Relaxed surfaces of Mn6Ni16As7 (Fm-3m)

Miller indices refer to the conventional cell with roughly a = 11.4 Å. A slab's termination, or an adsorbate's site, needn't be the most stable one. Unless it was free, the lattice is the bulk crystal's, which may come from another functional.

A (111) slab (14 As, 12 Mn and 32 Ni atoms, net moment 51.1 μB), relaxed in RPBE with the first 29 atoms held:
58
Lattice="8.1018 0 0 -4.0509 7.0164 0 0 0 26.2203" pbc="T T F"
As 5.833 1.31 5.221
Mn -1.613 3.781 6.122
Mn -0.03 6.523 6.122
Ni 4.053 2.338 6.237
Mn 1.331 3.909 6.218
Ni -2.578 6.166 6.173
Ni -0.219 1.679 6.281
Ni 2.487 6.366 6.281
As 2.005 1.241 6.985
As 3.979 4.66 6.985
Ni -4.037 7.008 8.116
Ni 4.101 0.799 8.24
Ni 2.691 3.124 8.245
Ni 5.41 3.065 8.24
Mn -1.53 5.561 8.42
Mn -0.062 2.842 8.491
Mn 1.559 5.649 8.491
Ni 1.906 1.101 9.659
Ni 6.195 1.101 9.659
Ni 4.051 4.815 9.659
As 0 0 10.437
As 4.051 0 10.437
As -2.025 3.508 10.437
As 2.025 3.508 10.437
Ni 0 4.678 10.391
Ni 4.051 2.339 10.482
Ni 0 2.201 11.215
Ni -2.144 5.916 11.215
Ni 2.144 5.916 11.215
Mn 2.512 1.453 12.472
Mn 5.584 1.454 12.48
Mn 4.048 4.114 12.472
Ni -1.369 3.888 12.653
Ni 1.364 3.89 12.653
Ni -0.001 6.259 12.653
Ni 8.099 0.002 12.796
As -0.003 2.339 13.758
As -2.027 5.848 13.755
As 2.024 5.849 13.758
Ni 0 4.677 14.822
Mn 4.049 0.581 14.894
Ni 1.418 0.82 14.852
Ni 6.683 0.819 14.859
Mn 2.528 3.218 14.891
Mn 5.572 3.22 14.894
Ni 4.05 5.379 14.852
Ni -1.91 5.78 16.249
Ni -0.002 2.471 16.252
Ni 1.91 5.782 16.252
Ni 4.051 2.339 16.833
Ni 0.001 -0.001 16.932
As 2.031 1.174 17.143
As 6.07 1.173 17.149
As 4.05 4.671 17.143
As -0.001 4.678 17.289
Ni -1.985 3.533 17.412
Ni 1.983 3.533 17.408
Ni -0.001 6.969 17.412

A (111) slab with H added as an adsorbate (14 As, 1 H, 12 Mn and 32 Ni atoms, net moment 50.6 μB), relaxed in RPBE with the first 29 atoms held:
59
Lattice="8.1018 0 0 -4.0509 7.0164 0 0 0 26.2203" pbc="T T F"
Ni -1.983 3.533 6.305
Ni 1.982 3.533 6.308
Ni 0 6.967 6.305
As 0 4.677 6.439
As 2.031 1.173 6.58
As 6.072 1.172 6.577
As 4.051 4.671 6.58
Ni -4.049 7.015 6.792
Ni 4.051 2.338 6.874
Ni -0.001 2.472 7.474
Ni -1.908 5.779 7.476
Ni 1.909 5.781 7.474
Mn 4.052 0.579 8.813
Mn 2.528 3.218 8.814
Mn 5.575 3.218 8.813
Ni 1.415 0.816 8.872
Ni 6.69 0.815 8.868
Ni 0.002 4.677 8.908
Ni 4.051 5.383 8.872
As 0 2.339 9.976
As -2.025 5.847 9.976
As 2.025 5.847 9.976
Ni 0 0 10.948
Ni -1.387 3.877 11.063
Ni 1.387 3.877 11.063
Ni 0 6.28 11.063
Mn 2.533 1.462 11.215
Mn 5.569 1.462 11.215
Mn 4.051 4.091 11.215
Ni 0.018 2.186 12.486
Ni -2.15 5.919 12.502
Ni 2.166 5.908 12.486
Ni -0.003 4.68 13.235
As 4.056 0.005 13.312
Ni 4.05 2.339 13.257
As 2.029 3.506 13.28
As 6.074 3.501 13.312
As -4.037 7.008 13.279
Ni 6.197 1.1 14.063
Ni 1.922 1.077 14.169
Ni 4.079 4.813 14.169
Mn -0.05 2.869 15.192
Mn 1.541 5.625 15.192
Mn -1.543 5.568 15.264
Ni 4.141 0.781 15.54
Ni 5.445 3.039 15.54
Ni 2.663 3.14 15.494
Ni 8.082 0.011 15.583
As 1.998 1.264 16.761
As 3.955 4.655 16.761
Ni -0.27 1.691 17.379
Ni 2.452 6.404 17.379
Ni 4.006 2.365 17.5
Mn 1.289 3.934 17.503
Ni -2.646 6.205 17.512
Mn -1.561 3.858 17.623
Mn -0.071 6.439 17.623
H -0.119 4.746 18.402
As 5.795 1.332 18.458

A (111) slab with H added as an adsorbate (14 As, 1 H, 12 Mn and 32 Ni atoms, net moment 51.3 μB), relaxed in RPBE with the first 29 atoms held:
59
Lattice="8.1018 0 0 -4.0509 7.0164 0 0 0 26.2203" pbc="T T F"
Ni -1.983 3.533 6.305
Ni 1.982 3.533 6.308
Ni 0 6.967 6.305
As 0 4.677 6.439
As 2.031 1.173 6.58
As 6.072 1.172 6.577
As 4.051 4.671 6.58
Ni -4.049 7.015 6.792
Ni 4.051 2.338 6.874
Ni -0.001 2.472 7.474
Ni -1.908 5.779 7.476
Ni 1.909 5.781 7.474
Mn 4.052 0.579 8.813
Mn 2.528 3.218 8.814
Mn 5.575 3.218 8.813
Ni 1.415 0.816 8.872
Ni 6.69 0.815 8.868
Ni 0.002 4.677 8.908
Ni 4.051 5.383 8.872
As 0 2.339 9.976
As -2.025 5.847 9.976
As 2.025 5.847 9.976
Ni 0 0 10.948
Ni -1.387 3.877 11.063
Ni 1.387 3.877 11.063
Ni 0 6.28 11.063
Mn 2.533 1.462 11.215
Mn 5.569 1.462 11.215
Mn 4.051 4.091 11.215
Ni 0.012 2.183 12.49
Ni -2.154 5.921 12.501
Ni 2.166 5.915 12.49
Ni -0.002 4.678 13.244
As 4.066 0.002 13.3
Ni 4.059 2.334 13.251
As 2.03 3.506 13.277
As 6.083 3.494 13.3
As -4.041 7.011 13.307
Ni 1.927 1.076 14.144
Ni 6.213 1.09 14.104
Ni 4.082 4.809 14.144
Mn -0.058 2.87 15.213
Mn -1.539 5.566 15.25
Mn 1.536 5.631 15.213
Ni 4.125 0.782 15.517
Ni 2.679 3.131 15.473
Ni 5.436 3.053 15.517
Ni -3.985 6.978 15.649
As 1.981 1.261 16.74
As 3.949 4.67 16.74
Ni -0.258 1.72 17.414
Ni 2.432 6.38 17.414
Ni 4.027 2.352 17.485
Mn 1.329 3.91 17.501
Mn -1.638 3.805 17.639
Ni -2.608 6.183 17.601
Mn -0.064 6.533 17.639
As 5.809 1.324 18.493
H -1.487 5.536 18.571

A (111) slab (14 As, 12 Mn and 32 Ni atoms, net moment 51.3 μB), relaxed in RPBE with the first 29 atoms held:
58
Lattice="8.1018 0 0 -4.0509 7.0164 0 0 0 26.2203" pbc="T T F"
Ni -1.983 3.533 6.305
Ni 1.982 3.533 6.308
Ni 0 6.967 6.305
As 0 4.677 6.439
As 2.031 1.173 6.58
As 6.072 1.172 6.577
As 4.051 4.671 6.58
Ni -4.049 7.015 6.792
Ni 4.051 2.338 6.874
Ni -0.001 2.472 7.474
Ni -1.908 5.779 7.476
Ni 1.909 5.781 7.474
Mn 4.052 0.579 8.813
Mn 2.528 3.218 8.814
Mn 5.575 3.218 8.813
Ni 1.415 0.816 8.872
Ni 6.69 0.815 8.868
Ni 0.002 4.677 8.908
Ni 4.051 5.383 8.872
As 0 2.339 9.976
As -2.025 5.847 9.976
As 2.025 5.847 9.976
Ni 0 0 10.948
Ni -1.387 3.877 11.063
Ni 1.387 3.877 11.063
Ni 0 6.28 11.063
Mn 2.533 1.462 11.215
Mn 5.569 1.462 11.215
Mn 4.051 4.091 11.215
Ni 0.015 2.186 12.49
Ni -2.148 5.918 12.512
Ni 2.165 5.91 12.49
Ni 4.053 2.338 13.245
Ni 0.002 4.676 13.247
As -2.023 3.505 13.302
As 2.03 3.506 13.282
As -4.038 7.009 13.29
As 0.004 7.015 13.302
Ni 6.201 1.098 14.071
Ni 1.917 1.075 14.164
Ni 4.079 4.819 14.164
Mn -0.055 2.852 15.212
Mn 1.554 5.638 15.212
Mn -1.514 5.552 15.302
Ni 4.13 0.794 15.508
Ni 5.428 3.043 15.508
Ni 2.686 3.127 15.482
Ni 8.094 0.005 15.613
As 1.99 1.256 16.755
As 3.958 4.664 16.755
Ni -0.249 1.698 17.426
Ni 2.456 6.383 17.426
Ni 4.034 2.348 17.496
Mn 1.309 3.922 17.495
Ni -2.593 6.175 17.54
Mn -1.629 3.798 17.616
Mn -0.053 6.528 17.616
As 5.814 1.321 18.51
